Relaxed structures: P-4m2 Ga2AsP(100) [zincblende (110)] on C2/m Ga2O3(100)

3 cells of Ga2AsP(100) on 4 of Ga2O3(100), with [001] along [001]; the film is strained by +4.4% and +3.6% in the plane and −1.8% along its normal. The learned potential PET-MAD placed the film on the substrate, for up to three pairs of terminations. DFT then relaxed up to 6 Å on each side of the interface, with the rest of the substrate held and the rest of the film rigid, and the same atoms of each slab alone.

The strained slab of P-4m2 Ga2AsP(100) [zincblende (110)] alone (18 As, 36 Ga and 18 P atoms), relaxed in r2SCAN+rVV10:
72
Lattice="0 5.807 0 -12.1587 0 0 0 0 34.56" pbc="T T F"
P -12.125 1.357 6.568
P -8.072 1.356 6.569
P -4.019 1.358 6.567
Ga -10.099 0.244 7.093
Ga -6.045 0.244 7.094
Ga -1.993 0.244 7.093
Ga -12.124 2.667 8.546
Ga -8.071 2.667 8.546
Ga -4.018 2.667 8.545
As -10.098 4.115 8.551
As -6.045 4.116 8.552
As -1.992 4.116 8.551
P -12.124 1.255 10.502
P -8.072 1.255 10.502
P -4.018 1.256 10.502
Ga -10.098 5.681 10.498
Ga -6.045 5.682 10.498
Ga -1.992 5.682 10.498
Ga -12.124 2.676 12.42
Ga -8.072 2.676 12.42
Ga -4.019 2.676 12.42
As -10.098 4.146 12.419
As -6.045 4.146 12.419
As -1.992 4.146 12.419
P -12.125 1.244 14.341
P -8.072 1.244 14.341
P -4.019 1.244 14.341
Ga -10.099 5.677 14.341
Ga -6.046 5.677 14.341
Ga -1.993 5.677 14.341
Ga -12.124 2.676 16.262
Ga -8.072 2.676 16.262
Ga -4.019 2.676 16.262
As -10.098 4.146 16.262
As -6.045 4.146 16.262
As -1.992 4.146 16.262
P -12.125 1.244 18.183
P -8.072 1.244 18.183
P -4.019 1.244 18.183
Ga -10.099 5.677 18.183
Ga -6.046 5.677 18.183
Ga -1.993 5.677 18.183
Ga -12.124 2.676 20.104
Ga -8.072 2.676 20.104
Ga -4.019 2.676 20.104
As -10.098 4.146 20.104
As -6.045 4.146 20.104
As -1.992 4.146 20.104
P -12.125 1.244 22.025
P -8.072 1.244 22.025
P -4.019 1.244 22.025
Ga -10.099 5.677 22.025
Ga -6.046 5.677 22.025
Ga -1.993 5.677 22.025
Ga -12.12 2.698 23.925
Ga -8.067 2.698 23.925
Ga -4.014 2.698 23.925
As -10.094 4.179 23.968
As -6.041 4.179 23.968
As -1.988 4.179 23.968
P -12.118 1.24 25.852
P -8.066 1.24 25.852
P -4.013 1.24 25.852
Ga -10.091 5.677 25.963
Ga -6.038 5.677 25.963
Ga -1.985 5.677 25.963
Ga -12.121 3.101 27.3
Ga -8.069 3.101 27.3
Ga -4.016 3.101 27.3
As -10.094 4.278 28.006
As -6.041 4.278 28.006
As -1.988 4.278 28.006

The interface (18 As, 100 Ga, 96 O and 18 P atoms), relaxed in r2SCAN+rVV10:
232
Lattice="0 5.807 0 -12.1587 0 0 0 0 60.48" pbc="T T F"
O -10.641 1.219 7.54
O -7.601 1.219 7.54
O -4.562 1.219 7.54
O -1.522 1.219 7.54
O -10.639 4.522 7.558
O -7.599 4.522 7.558
O -4.56 4.522 7.558
O -1.52 4.522 7.558
Ga -9.121 5.777 7.817
Ga -6.081 5.777 7.817
Ga -3.042 5.777 7.817
Ga -0.002 5.777 7.817
Ga -10.639 2.866 8.418
Ga -7.6 2.866 8.418
Ga -4.56 2.866 8.418
Ga -1.52 2.866 8.418
O -9.12 2.854 9.479
O -6.08 2.854 9.479
O -3.04 2.854 9.479
O 0 2.854 9.479
O -9.119 5.8 9.708
O -6.079 5.8 9.708
O -3.04 5.8 9.708
O 0 5.8 9.708
Ga -10.639 5.769 10.722
Ga -7.599 5.769 10.722
Ga -4.559 5.769 10.722
Ga -1.52 5.769 10.722
Ga -9.121 2.958 11.428
Ga -6.081 2.958 11.428
Ga -3.042 2.958 11.428
Ga -0.002 2.958 11.428
O -10.64 1.573 11.633
O -7.6 1.573 11.633
O -4.561 1.573 11.633
O -1.521 1.573 11.633
O -10.641 4.153 11.563
O -7.601 4.153 11.563
O -4.561 4.153 11.563
O -1.522 4.153 11.563
O -9.119 0.141 13.54
O -6.079 0.141 13.54
O -3.04 0.141 13.54
O 0 0.141 13.54
O -9.119 2.749 13.452
O -6.079 2.749 13.452
O -3.04 2.749 13.452
O 0 2.749 13.452
Ga -10.639 1.353 13.62
Ga -7.599 1.353 13.62
Ga -4.559 1.353 13.62
Ga -1.52 1.353 13.62
Ga -9.119 4.341 14.427
Ga -6.079 4.341 14.427
Ga -3.04 4.341 14.427
Ga 0 4.341 14.427
O -10.639 1.485 15.55
O -7.599 1.485 15.55
O -4.559 1.485 15.55
O -1.52 1.485 15.55
O -10.639 4.299 15.466
O -7.599 4.299 15.466
O -4.559 4.299 15.466
O -1.52 4.299 15.466
Ga -9.119 1.442 16.589
Ga -6.079 1.442 16.589
Ga -3.04 1.442 16.589
Ga 0 1.442 16.589
Ga -10.639 4.431 17.396
Ga -7.599 4.431 17.396
Ga -4.559 4.431 17.396
Ga -1.52 4.431 17.396
O -9.119 5.643 17.476
O -6.079 5.643 17.476
O -3.04 5.643 17.476
O 0 5.643 17.476
O -9.119 3.035 17.564
O -6.079 3.035 17.564
O -3.04 3.035 17.564
O 0 3.035 17.564
O -10.639 4.206 19.393
O -7.599 4.206 19.393
O -4.559 4.206 19.393
O -1.52 4.206 19.393
O -10.639 1.599 19.481
O -7.599 1.599 19.481
O -4.559 1.599 19.481
O -1.52 1.599 19.481
Ga -9.119 2.811 19.561
Ga -6.079 2.811 19.561
Ga -3.04 2.811 19.561
Ga 0 2.811 19.561
Ga -10.639 5.799 20.369
Ga -7.599 5.799 20.369
Ga -4.559 5.799 20.369
Ga -1.52 5.799 20.369
O -9.119 5.756 21.407
O -6.079 5.756 21.407
O -3.04 5.756 21.407
O 0 5.756 21.407
O -9.119 2.943 21.491
O -6.079 2.943 21.491
O -3.04 2.943 21.491
O 0 2.943 21.491
Ga -10.639 2.9 22.53
Ga -7.599 2.9 22.53
Ga -4.559 2.9 22.53
Ga -1.52 2.9 22.53
Ga -9.119 0.081 23.338
Ga -6.079 0.081 23.338
Ga -3.04 0.081 23.338
Ga 0 0.081 23.338
O -10.639 1.293 23.418
O -7.599 1.293 23.418
O -4.559 1.293 23.418
O -1.52 1.293 23.418
O -10.639 4.492 23.506
O -7.599 4.492 23.506
O -4.559 4.492 23.506
O -1.52 4.492 23.506
O -9.074 3.061 25.347
O -0.045 3.061 25.347
O -9.079 5.653 25.294
O -0.04 5.654 25.294
Ga -10.639 4.226 25.443
O -6.039 5.683 25.369
O -3.08 5.683 25.369
O -6.034 3.059 25.504
O -3.085 3.059 25.504
Ga -7.575 4.268 25.497
Ga -1.543 4.269 25.497
Ga -4.559 4.299 25.573
Ga -9.061 1.452 26.209
Ga -0.058 1.452 26.21
Ga -6.044 1.449 26.396
Ga -3.074 1.449 26.396
O -10.639 1.467 27.11
O -7.602 1.401 27.342
O -1.517 1.402 27.343
O -10.639 4.417 27.298
O -7.579 4.412 27.407
O -1.54 4.412 27.408
O -4.559 1.367 27.529
O -4.56 4.414 27.623
Ga -12.129 4.424 28.368
Ga -9.149 4.424 28.368
Ga -6.158 4.356 28.565
Ga -2.961 4.356 28.565
Ga -10.639 1.537 28.974
O -12.074 2.804 29.214
O -9.203 2.804 29.214
O -12.024 0.208 29.264
O -9.253 0.209 29.263
Ga -7.762 1.49 29.284
Ga -1.356 1.49 29.285
Ga -4.559 1.762 29.447
O -6.205 2.699 29.393
O -2.914 2.699 29.392
O -6.483 5.712 29.798
O -2.638 5.713 29.797
As -4.561 1.253 31.828
As -8.549 1.371 31.813
As -0.573 1.371 31.814
Ga -6.593 5.755 31.789
Ga -2.53 5.755 31.789
Ga -10.641 0.196 32.178
Ga -4.562 2.882 33.633
P -6.567 4.207 33.6
P -2.557 4.207 33.6
Ga -8.569 2.887 33.677
Ga -0.554 2.887 33.677
P -10.641 4.194 33.668
As -4.562 1.333 35.546
Ga -6.581 5.673 35.534
Ga -2.543 5.673 35.534
As -8.609 1.333 35.576
As -0.515 1.333 35.576
Ga -10.641 5.687 35.581
Ga -8.616 2.867 37.477
Ga -4.563 2.867 37.477
Ga -0.51 2.867 37.477
P -10.641 4.241 37.477
P -6.588 4.241 37.477
P -2.536 4.241 37.477
As -8.615 1.336 39.398
As -4.562 1.336 39.398
As -0.509 1.336 39.398
Ga -10.641 5.673 39.398
Ga -6.588 5.673 39.398
Ga -2.535 5.673 39.398
Ga -8.616 2.867 41.319
Ga -4.563 2.867 41.319
Ga -0.51 2.867 41.319
P -10.641 4.241 41.319
P -6.588 4.241 41.319
P -2.536 4.241 41.319
As -8.615 1.336 43.24
As -4.562 1.336 43.24
As -0.509 1.336 43.24
Ga -10.641 5.673 43.24
Ga -6.588 5.673 43.24
Ga -2.535 5.673 43.24
Ga -8.616 2.867 45.161
Ga -4.563 2.867 45.161
Ga -0.51 2.867 45.161
P -10.641 4.241 45.161
P -6.588 4.241 45.161
P -2.536 4.241 45.161
As -8.615 1.336 47.082
As -4.562 1.336 47.082
As -0.509 1.336 47.082
Ga -10.641 5.673 47.082
Ga -6.588 5.673 47.082
Ga -2.535 5.673 47.082
Ga -8.613 2.87 49
Ga -4.56 2.87 49
Ga -0.507 2.87 49
P -10.639 4.256 49
P -6.586 4.256 49
P -2.533 4.256 49
As -8.609 1.316 50.946
As -4.556 1.316 50.946
As -0.503 1.316 50.946
Ga -10.634 5.672 50.96
Ga -6.581 5.672 50.96
Ga -2.529 5.672 50.96
Ga -8.614 3.238 52.424
Ga -4.561 3.238 52.424
Ga -0.508 3.238 52.424
P -10.638 4.363 52.947
P -6.585 4.363 52.947
P -2.533 4.363 52.947

The strained slab of P-4m2 Ga2AsP(100) [zincblende (110)] alone (18 As, 36 Ga and 18 P atoms), relaxed in r2SCAN+rVV10:
72
Lattice="0 5.807 0 -12.1587 0 0 0 0 34.56" pbc="T T F"
As -8.622 1.441 6.562
As -4.569 1.441 6.562
As -0.516 1.441 6.562
Ga -10.649 0.275 7.277
Ga -6.596 0.276 7.277
Ga -2.543 0.276 7.277
Ga -8.622 2.853 8.598
Ga -4.569 2.853 8.598
Ga -0.516 2.853 8.598
P -10.649 4.216 8.706
P -6.596 4.216 8.706
P -2.543 4.216 8.706
As -8.623 1.352 10.589
As -4.57 1.352 10.589
As -0.517 1.352 10.589
Ga -10.65 5.679 10.637
Ga -6.597 5.679 10.637
Ga -2.544 5.679 10.637
Ga -8.625 2.859 12.536
Ga -4.572 2.859 12.536
Ga -0.519 2.859 12.536
P -10.651 4.232 12.536
P -6.598 4.232 12.536
P -2.545 4.232 12.536
As -8.624 1.328 14.457
As -4.571 1.328 14.457
As -0.518 1.328 14.457
Ga -10.651 5.664 14.457
Ga -6.598 5.664 14.457
Ga -2.545 5.664 14.457
Ga -8.625 2.859 16.378
Ga -4.572 2.859 16.378
Ga -0.519 2.859 16.378
P -10.651 4.232 16.378
P -6.598 4.232 16.378
P -2.545 4.232 16.378
As -8.624 1.328 18.299
As -4.571 1.328 18.299
As -0.518 1.328 18.299
Ga -10.651 5.664 18.299
Ga -6.598 5.664 18.299
Ga -2.545 5.664 18.299
Ga -8.625 2.859 20.22
Ga -4.572 2.859 20.22
Ga -0.519 2.859 20.22
P -10.651 4.232 20.22
P -6.598 4.232 20.22
P -2.545 4.232 20.22
As -8.624 1.328 22.141
As -4.571 1.328 22.141
As -0.518 1.328 22.141
Ga -10.651 5.664 22.141
Ga -6.598 5.664 22.141
Ga -2.545 5.664 22.141
Ga -8.622 2.861 24.059
Ga -4.569 2.861 24.059
Ga -0.516 2.861 24.059
P -10.648 4.247 24.059
P -6.595 4.247 24.059
P -2.542 4.247 24.059
As -8.618 1.307 26.005
As -4.566 1.307 26.005
As -0.513 1.307 26.005
Ga -10.644 5.663 26.019
Ga -6.591 5.663 26.019
Ga -2.538 5.663 26.019
Ga -8.623 3.229 27.483
Ga -4.57 3.229 27.483
Ga -0.517 3.229 27.483
P -10.648 4.354 28.006
P -6.595 4.354 28.006
P -2.542 4.354 28.006
